Relaxed crystal structures

Hf3TaAl2C2 (P3m1), relaxed in LDA:
{"group": "P3m1", "cell": {"a": 3.164, "c": 14.099}, "sites": [["Hf", "1a", 0, 0, 0], ["Hf", "1a", 0, 0, 0.3293], ["Hf", "1b", "1/3", "2/3", 0.5075], ["Ta", "1b", "1/3", "2/3", 0.8254], ["Al", "1a", 0, 0, 0.6705], ["Al", "1b", "1/3", "2/3", 0.1646], ["C", "1c", "2/3", "1/3", 0.4178], ["C", "1c", "2/3", "1/3", 0.9096]]}
